Relaxed point defects in TlTb5Te4 (I4/m)

Each is one defect in a periodic cell, named by the atoms that it adds and removes. Nearby atoms may have rearranged, and its site needn't be the most stable one. Unless it was free, the lattice is the bulk crystal's, which may come from another functional.

One interstitial H atom (HTb20Te16Tl4), relaxed in r2SCAN+rVV10 with the lattice free:
41
Lattice="-9.7539 0.0167 -6.1546 -9.7473 0.0032 6.1444 -0.0067 9.7593 6.1389" pbc="T T T"
Te -12.688 1.005 -3.096
Te -8.789 2.933 -3.096
Tb -12.58 0.944 -0.02
Tb -2.826 0.953 -0.025
Te -15.548 1.922 0.025
Te -5.838 1.868 0.043
Tb -8.775 2.835 -0.021
Te -11.666 3.934 0.022
Te -7.806 5.813 -0.013
Tb -10.7 6.927 -0.028
Tl -14.735 5.115 2.831
Tl -4.875 4.851 2.949
Te -12.659 0.872 3.04
Te -10.688 6.777 3.041
Tb -3.953 7.676 3.048
Te -6.792 8.88 3.049
Tb -9.76 9.748 3.047
Tb -5.854 2.037 3.097
Tb -15.45 2.179 3.141
Te -8.872 2.974 3.053
Tb -11.967 3.907 3.138
Tb -2.032 3.94 3.093
Tb -7.689 5.838 3.052
Tb -17.559 5.858 3.063
Tb -13.615 7.812 3.061
H -13.901 3.45 4.171
Tb -14.591 4.806 5.969
Tb -4.869 4.866 6.004
Tb -8.743 2.815 6.127
Te -7.833 5.797 6.124
Tb -10.709 6.922 6.111
Te -13.69 7.806 6.124
Te -3.925 7.827 6.121
Tb -6.928 8.746 6.128
Tb -16.665 8.791 6.113
Tl -19.496 9.765 6.121
Tl -9.745 9.755 6.12
Te -11.614 3.93 6.183
Te -10.726 6.832 9.195
Te -6.784 8.809 9.201
Tb -9.711 9.747 9.195

One interstitial C atom (CTb35Te28Tl7), relaxed in r2SCAN+rVV10 with the lattice free:
71
Lattice="-0.0465 -9.7494 0.047 9.7925 0.0465 0.0243 -14.5649 14.45 21.4444" pbc="T T T"
Tb 4.949 -4.97 0.129
Tb 6.675 -8.281 0.354
C 5.737 -6.541 1.764
Tb 4.093 -7.695 2.931
Tb 7.642 -5.935 2.95
Te 3.013 -0.971 3.046
Tb 0.069 -0.065 3.046
Te 0.972 -6.857 3.096
Tb 1.981 -3.946 3.05
Te -0.956 -3.034 3.063
Tb 5.907 -2.046 3.056
Tl 4.838 -4.799 3.194
Te 6.964 0.767 3.269
Te 1.987 -4.015 6.15
Tb -0.897 -2.923 6.145
Te -3.896 -2.057 6.135
Tb 2.915 -1.037 6.122
Te 4.01 1.855 6.082
Tb 1.023 2.763 6.127
Te -1.859 3.837 6.061
Tb 4.934 -4.96 6.249
Tl 0.075 -0.084 6.151
Tb -2.78 0.839 6.223
Te -0.904 -3.031 9.208
Tb -3.886 -2.137 9.212
Te 3.017 -1.002 9.198
Tb 0.067 -0.075 9.222
Te -2.896 0.848 9.249
Tb -5.786 1.936 9.176
Te 1.02 2.877 9.202
Tb -1.973 3.829 9.17
Tl -4.817 4.769 9.21
Tb 2.123 5.767 9.194
Tb -6.9 -1.053 12.246
Te -1.873 3.866 12.249
Tb -0.871 6.844 12.222
Te -3.867 7.735 12.233
Tl 0.048 -0.062 12.288
Tb -2.801 0.876 12.3
Te -5.786 1.834 12.253
Tb 1.018 2.781 12.286
Tb -4.829 4.784 12.27
Te -7.776 5.709 12.255
Tb -5.814 1.959 15.33
Te -8.796 2.855 15.341
Tb -1.99 3.842 15.32
Tl -4.836 4.798 15.336
Te -0.875 6.736 15.28
Tb -3.86 7.635 15.299
Te -6.753 8.721 15.258
Tb -9.71 9.65 15.291
Te -2.919 0.867 15.361
Tb -7.685 5.743 15.352
Tb -10.659 6.819 18.292
Tb -6.879 8.72 18.3
Tb -8.797 2.742 18.424
Te -11.7 3.822 18.368
Tb -4.867 4.815 18.414
Te -3.88 7.742 18.367
Tl -9.709 9.651 18.379
Tb -2.764 10.62 18.38
Te -5.749 11.612 18.356
Te -7.798 5.738 18.502
Te -10.885 6.577 21.276
Te -6.575 8.912 21.289
Tb -13.678 7.607 21.449
Te -12.618 10.53 21.423
Te -8.765 12.665 21.444
Tb -11.842 13.489 21.407
Tl -4.942 4.879 21.505
Tb -5.746 11.805 21.457

One interstitial Co atom (CoTb35Te28Tl7), relaxed in r2SCAN+rVV10 with the lattice free:
71
Lattice="0.0057 -9.7579 0.0062 9.7544 -0.0057 0.0013 -14.6372 14.6317 21.529" pbc="T T T"
Tb 0.951 -6.924 0.012
Tb 4.833 -4.846 0.019
Tb 8.784 -2.875 0.005
Te 5.809 -1.947 0.002
Tb 2.851 -0.952 0.004
Tb 6.935 -8.877 0.08
Te 0.929 -6.809 3.076
Tb -2.045 -5.83 3.071
Tl 4.867 -4.885 3.098
Tb 2.024 -3.922 3.087
Te -0.951 -2.949 3.073
Tb 5.828 -2.044 3.097
Te 2.947 -0.947 3.076
Tb 0.004 -0.008 3.081
Te 6.799 0.937 3.117
Tb 3.896 2.039 3.069
Tb -0.961 -2.85 6.14
Tb 2.835 -0.961 6.143
Tb 0.951 2.833 6.14
Te -1.938 3.93 6.148
Tb 4.874 -4.891 6.163
Te 1.928 -3.944 6.163
Te -3.943 -1.937 6.164
Tl -0.008 -0.007 6.155
Tb -2.851 0.95 6.17
Te 3.929 1.922 6.151
Te -0.946 -2.956 9.22
Tb -3.929 -2.046 9.23
Te 2.939 -0.954 9.219
Tb -0.006 -0.005 9.226
Te -2.956 0.935 9.245
Tb -5.843 2.032 9.219
Te 0.932 2.942 9.226
Tb -2.048 3.917 9.219
Tl -4.887 4.871 9.233
Tb 2.027 5.824 9.233
Tb -6.915 -0.969 12.294
Tl -0.002 -0.006 12.294
Tb -2.844 0.949 12.322
Te -5.824 1.921 12.298
Tb 0.955 2.835 12.311
Te -1.936 3.929 12.296
Tb -4.887 4.871 12.31
Te -7.835 5.817 12.307
Tb -0.967 6.911 12.291
Te -3.945 7.82 12.29
Te -0.951 6.801 15.349
Te -6.818 8.815 15.345
Te -2.952 0.934 15.383
Tb -5.836 2.048 15.38
Te -8.828 2.942 15.377
Tb -2.052 3.915 15.376
Tl -4.887 4.884 15.38
Tb -7.731 5.827 15.394
Tb -3.932 7.72 15.359
Tb -9.762 9.753 15.362
Tb -8.79 2.863 18.441
Tb -10.76 6.907 18.413
Tb -6.898 8.833 18.41
Tb -2.868 10.717 18.444
Te -11.695 3.931 18.454
Tb -4.898 4.885 18.462
Te -7.84 5.854 18.492
Te -3.959 7.833 18.45
Tl -9.775 9.771 18.461
Te -5.826 11.711 18.454
Co -8.737 7.726 20.031
Te -10.677 6.809 21.505
Te -6.859 8.768 21.507
Te -12.739 10.7 21.528
Tl -14.612 14.609 21.522

One interstitial He atom (HeTb35Te28Tl7), relaxed in r2SCAN+rVV10 with the lattice free:
71
Lattice="0 -9.7608 0 9.7608 0 0 -14.6412 14.6412 21.5519" pbc="T T T"
Tb 6.926 -8.798 0.04
Te 3.942 -7.834 0.004
Tb 0.961 -6.921 0.007
Te 7.834 -5.82 0.004
Tb 4.88 -4.88 0.003
Te 1.926 -3.941 0.004
Tb 8.8 -2.84 0.007
Te 5.819 -1.927 0.004
Tb 2.835 -0.963 0.04
Tl 0 0 0.009
Te 0.942 -6.809 3.083
Tb -2.043 -5.837 3.073
Tl 4.88 -4.88 3.083
Tb 2.043 -3.924 3.073
Te -0.942 -2.952 3.083
Tb 5.835 -2.039 3.072
Te 2.95 -0.941 3.1
Tb 0 0 3.081
Te 6.811 0.941 3.1
Tb 3.925 2.039 3.072
Tb 4.88 -4.88 6.158
Te 1.93 -3.937 6.157
Tb -0.956 -2.84 6.154
Te -3.937 -1.93 6.158
Tb 2.84 -0.956 6.161
Tl 0 0 6.158
Tb -2.84 0.956 6.161
Te 3.937 1.93 6.158
Tb 0.956 2.84 6.154
Te -1.93 3.937 6.157
Te -0.941 -2.95 9.216
Tb -3.924 -2.043 9.243
Te 2.952 -0.942 9.232
Tb 0 0 9.235
Te -2.952 0.942 9.232
Tb -5.837 2.043 9.243
Te 0.941 2.95 9.216
Tb -2.039 3.925 9.244
Tl -4.88 4.88 9.232
Tb 2.039 5.835 9.244
Tb -6.921 -0.961 12.308
Tl 0 0 12.306
Tb -2.84 0.961 12.308
Te -5.82 1.926 12.312
Tb 0.963 2.835 12.275
Te -1.927 3.942 12.311
Tb -4.88 4.88 12.312
Te -7.834 5.819 12.311
Tb -0.963 6.926 12.275
Te -3.941 7.834 12.312
Te -2.94 0.934 15.398
Tb -5.809 2.031 15.381
Te -8.779 2.911 15.354
Tb -2.079 3.907 15.36
Tl -4.88 4.88 15.4
Tb -7.682 5.853 15.36
Te -0.982 6.849 15.354
Tb -3.952 7.73 15.381
Te -6.82 8.827 15.398
Tb -9.761 9.761 15.376
He -9.761 4.88 16.934
Te -11.73 3.899 18.513
Tb -4.88 4.88 18.492
Te -7.792 5.862 18.513
Tb -10.734 6.959 18.507
Te -3.947 7.821 18.469
Tb -6.912 8.832 18.487
Tl -9.761 9.761 18.467
Tb -2.849 10.689 18.487
Te -5.814 11.701 18.469
Tb -8.788 12.562 18.507

One interstitial F atom (FTb35Te28Tl7), relaxed in r2SCAN+rVV10 with the lattice free:
71
Lattice="-0.0154 -9.7568 0.0176 9.7667 0.0154 0.0075 -14.6102 14.573 21.514" pbc="T T T"
Tl 9.696 -9.68 0.03
Te 5.814 -1.891 0.008
Tb 6.838 -8.632 0.132
Tb 4.935 -4.97 0.104
F 5.906 -6.84 1.524
Tb 4.055 -7.668 2.955
Tb 7.592 -5.904 2.955
Te 0.942 -6.819 3.094
Tb 1.997 -3.904 3.075
Te -0.974 -3.008 3.084
Tb 5.829 -2.072 3.076
Te 2.987 -0.896 3.075
Tb 0.052 -0.035 3.078
Te 6.891 0.788 3.242
Tl 4.781 -4.756 3.262
Te 3.954 1.908 6.098
Te -1.915 3.904 6.082
Tb 4.878 -4.89 6.235
Te 1.924 -3.956 6.173
Tb -0.95 -2.868 6.17
Te -3.924 -1.953 6.173
Tb 2.859 -0.984 6.159
Tl 0.024 -0.031 6.168
Tb 0.973 2.816 6.161
Tb -2.819 0.924 6.257
Te -0.937 -2.969 9.23
Te 2.964 -0.954 9.226
Tb 0.017 -0.02 9.248
Tb -5.825 2.012 9.212
Te 0.957 2.931 9.23
Tb -2.028 3.902 9.211
Tb 2.059 5.819 9.239
Tb -3.92 -2.066 9.251
Te -2.936 0.919 9.28
Tl -4.866 4.848 9.254
Tb -6.916 -0.987 12.283
Tl 0.008 -0.018 12.331
Tb -2.833 0.934 12.329
Te -5.812 1.9 12.294
Tb 0.972 2.823 12.305
Te -1.913 3.913 12.294
Tb -4.865 4.848 12.314
Te -7.813 5.785 12.314
Tb -0.933 6.892 12.271
Te -3.918 7.8 12.3
Te -0.923 6.782 15.335
Te -6.792 8.785 15.325
Te -2.945 0.914 15.404
Tb -5.832 2.011 15.372
Te -8.809 2.92 15.387
Tb -2.027 3.891 15.37
Tl -4.867 4.851 15.385
Tb -7.707 5.809 15.399
Tb -3.906 7.687 15.364
Tb -9.744 9.724 15.387
Te -11.693 3.895 18.44
Tb -10.695 6.879 18.369
Te -3.921 7.797 18.435
Tb -6.907 8.772 18.366
Te -5.794 11.664 18.428
Tb -8.803 2.798 18.477
Tb -4.875 4.857 18.466
Te -7.818 5.787 18.506
Tl -9.742 9.718 18.481
Tb -2.813 10.68 18.469
Te -10.835 6.67 21.383
Te -6.647 8.918 21.38
Tb -13.676 7.677 21.521
Te -12.649 10.613 21.519
Tb -5.78 11.837 21.516
Tb -11.835 13.568 21.51

One interstitial Zn atom (Tb35Te28Tl7Zn), relaxed in r2SCAN+rVV10 with the lattice free:
71
Lattice="-0.0273 -9.7573 0.023 9.7933 0.0273 -0.0195 -14.6919 14.544 21.5781" pbc="T T T"
Tb 6.92 -8.742 0.008
Tb 0.9 -6.945 0.024
Te 7.821 -5.78 0.001
Tb 8.846 -2.827 -0.001
Te 5.916 -1.874 0
Tb 2.763 -1.019 0.026
Tb 4.853 -4.964 0.123
Te 1.826 -4.049 0.092
Te 0.892 -6.835 3.105
Tb -2.101 -5.872 3.113
Tl 4.849 -4.886 3.138
Tb 1.997 -3.936 3.11
Te -0.993 -2.979 3.105
Tb 5.82 -2.053 3.095
Te 2.929 -0.952 3.091
Tb -0.032 -0.024 3.085
Te 6.802 0.933 3.065
Tb 3.916 2.032 3.086
Tb 0.936 2.819 6.149
Tb 4.851 -4.885 6.197
Te 1.896 -3.952 6.186
Tb -0.996 -2.852 6.179
Te -3.988 -1.955 6.181
Tb 2.816 -0.963 6.171
Tl -0.028 -0.019 6.155
Tb -2.871 0.931 6.162
Te 3.929 1.922 6.156
Te -1.955 3.918 6.162
Te 2.937 -0.941 9.246
Tb -0.019 -0.012 9.227
Te -2.978 0.924 9.245
Tb -5.869 2.015 9.247
Te 0.934 2.945 9.215
Tb -2.064 3.913 9.232
Tb 2.04 5.835 9.233
Te -0.98 -2.962 9.259
Tb -3.971 -2.063 9.253
Tl -4.909 4.856 9.262
Tb -6.969 -0.981 12.34
Tl -0.021 -0.002 12.297
Tb -2.867 0.95 12.33
Te -5.856 1.904 12.33
Tb 0.957 2.838 12.27
Te -1.943 3.929 12.307
Tb -4.903 4.859 12.33
Te -7.864 5.799 12.332
Tb -0.964 6.917 12.31
Te -3.95 7.82 12.312
Te -8.868 2.929 15.316
Te -2.982 0.928 15.406
Tb -5.873 2.045 15.424
Tb -2.062 3.922 15.391
Tl -4.895 4.871 15.397
Tb -7.734 5.814 15.423
Te -0.939 6.819 15.386
Tb -3.944 7.703 15.393
Te -6.824 8.812 15.394
Tb -9.789 9.743 15.355
Tb -8.6 2.944 18.29
Te -11.708 3.976 18.45
Tl -9.704 9.715 18.424
Tb -4.903 4.846 18.479
Te -7.834 5.874 18.502
Tb -10.743 6.914 18.487
Te -3.932 7.776 18.488
Tb -6.874 8.777 18.481
Tb -2.908 10.665 18.466
Te -5.772 11.643 18.483
Zn -10.597 11.655 19.916
Tl -4.938 14.56 21.549
Te -10.801 6.665 21.583
